Relaxed structures: PdWP2

Films of PdWP2 were cut with (10-10) or (11-20) faces. Each has the bulk's composition, and bare surfaces. Indices refer to the conventional cell of the ordered crystal (P63/mmc). The in-plane lattice was held at the bulk's, and all atoms relaxed.

PdWP2 (P63/mmc), relaxed in PBEsol:
{"group": "P6_3/mmc", "cell": {"a": 3.395, "c": 11.863}, "sites": [["P", "4f", "1/3", "2/3", 0.1268], ["Pd", "2a", 0, 0, 0], ["W", "2b", 0, 0, 0.25]]}

The (10-10) surface of PdWP2 (P63/mmc), 11.8 Å film, relaxed in r2SCAN:
32
Lattice="3.4144 0 0 0 11.978 0 0 0 23.7816" pbc="T T F"
P 0 1.76 6.321
P 0 4.229 6.321
Pd 1.707 0.074 7.5
W 1.707 2.994 7.548
Pd 1.707 5.915 7.5
W 1.707 8.983 7.777
P 0 7.372 8.322
P 0 10.595 8.322
P 1.707 1.537 9.462
P 1.707 4.452 9.462
W 0 8.983 10.261
Pd 0 0.014 10.416
Pd 0 5.975 10.416
W 0 2.994 10.464
P 1.707 7.556 11.335
P 1.707 10.411 11.335
P 0 1.567 12.447
P 0 4.422 12.447
W 1.707 8.983 13.317
Pd 1.707 6.003 13.366
Pd 1.707 11.964 13.366
W 1.707 2.994 13.52
P 0 7.526 14.32
P 0 10.441 14.32
P 1.707 1.383 15.46
P 1.707 4.606 15.46
W 0 2.994 16.004
W 0 8.983 16.234
Pd 0 6.063 16.282
Pd 0 11.904 16.282
P 1.707 7.749 17.46
P 1.707 10.218 17.46

The (10-10) surface of PdWP2 (P63/mmc), 11.8 Å film, relaxed in PBEsol:
32
Lattice="3.3953 0 0 0 11.8632 0 0 0 23.7816" pbc="T T F"
P 0 1.698 6.366
P 0 4.233 6.366
Pd 1.698 0.079 7.502
Pd 1.698 5.852 7.502
W 1.698 2.966 7.572
W 1.698 8.897 7.809
P 0 7.283 8.351
P 0 10.511 8.351
P 1.698 1.502 9.472
P 1.698 4.43 9.472
W 0 8.897 10.28
Pd 0 0.013 10.428
Pd 0 5.919 10.428
W 0 2.966 10.473
P 1.698 7.463 11.343
P 1.698 10.332 11.343
P 0 1.531 12.438
P 0 4.401 12.438
W 1.698 8.897 13.309
Pd 1.698 5.945 13.353
Pd 1.698 11.85 13.353
W 1.698 2.966 13.502
P 0 7.433 14.309
P 0 10.362 14.309
P 1.698 1.352 15.431
P 1.698 4.58 15.431
W 0 2.966 15.972
W 0 8.897 16.209
Pd 0 6.011 16.28
Pd 0 11.784 16.28
P 1.698 7.63 17.415
P 1.698 10.165 17.415

The (11-20) surface of PdWP2 (P63/mmc), 8.5 Å film, relaxed in r2SCAN:
40
Lattice="11.978 0 0 0 5.914 0 0 0 19.7906" pbc="T T F"
P 7.531 1.008 6.371
P 10.436 1.008 6.371
P 1.542 4.906 6.371
P 4.447 4.906 6.371
Pd 0 2.957 6.732
Pd 5.989 2.957 6.732
W 8.983 2.816 6.846
W 2.994 3.098 6.846
Pd 0 0 8.132
Pd 5.989 0 8.132
W 8.983 0.094 8.216
P 1.505 1.895 8.21
P 4.484 1.895 8.21
P 7.494 4.019 8.21
P 10.473 4.019 8.21
W 2.994 5.82 8.216
P 7.428 1.007 9.895
P 10.539 1.007 9.895
Pd 0 2.957 9.895
W 2.994 2.962 9.895
Pd 5.989 2.957 9.895
W 8.983 2.952 9.895
P 1.439 4.907 9.895
P 4.55 4.907 9.895
W 8.983 0.094 11.574
P 1.505 1.895 11.581
P 4.484 1.895 11.581
P 7.494 4.019 11.581
P 10.473 4.019 11.581
W 2.994 5.82 11.574
Pd 0 0 11.658
Pd 5.989 0 11.658
W 8.983 2.816 12.945
W 2.994 3.098 12.945
Pd 0 2.957 13.058
Pd 5.989 2.957 13.058
P 7.531 1.008 13.42
P 10.436 1.008 13.42
P 1.542 4.906 13.42
P 4.447 4.906 13.42

The (11-20) surface of PdWP2 (P63/mmc), 8.5 Å film, relaxed in PBEsol:
40
Lattice="11.8632 0 0 0 5.8808 0 0 0 19.7906" pbc="T T F"
P 7.443 0.992 6.383
P 10.352 0.992 6.383
P 1.511 4.888 6.383
P 4.42 4.888 6.383
Pd 0 2.94 6.741
Pd 5.932 2.94 6.741
W 8.897 2.795 6.869
W 2.966 3.086 6.869
Pd 0 0 8.123
Pd 5.932 0 8.123
W 8.897 0.095 8.234
P 1.478 1.887 8.225
P 4.454 1.887 8.225
P 7.409 3.994 8.225
P 10.385 3.994 8.225
W 2.966 5.786 8.234
P 7.327 0.992 9.895
P 10.468 0.992 9.895
Pd 0 2.94 9.895
Pd 5.932 2.94 9.895
W 8.897 2.916 9.895
W 2.966 2.965 9.895
P 1.396 4.889 9.895
P 4.536 4.889 9.895
W 8.897 0.095 11.557
P 1.478 1.887 11.565
P 4.454 1.887 11.565
P 7.409 3.994 11.565
P 10.385 3.994 11.565
W 2.966 5.786 11.557
Pd 0 0 11.668
Pd 5.932 0 11.668
W 8.897 2.795 12.921
W 2.966 3.086 12.921
Pd 0 2.94 13.05
Pd 5.932 2.94 13.05
P 7.443 0.992 13.408
P 10.352 0.992 13.408
P 1.511 4.888 13.408
P 4.42 4.888 13.408
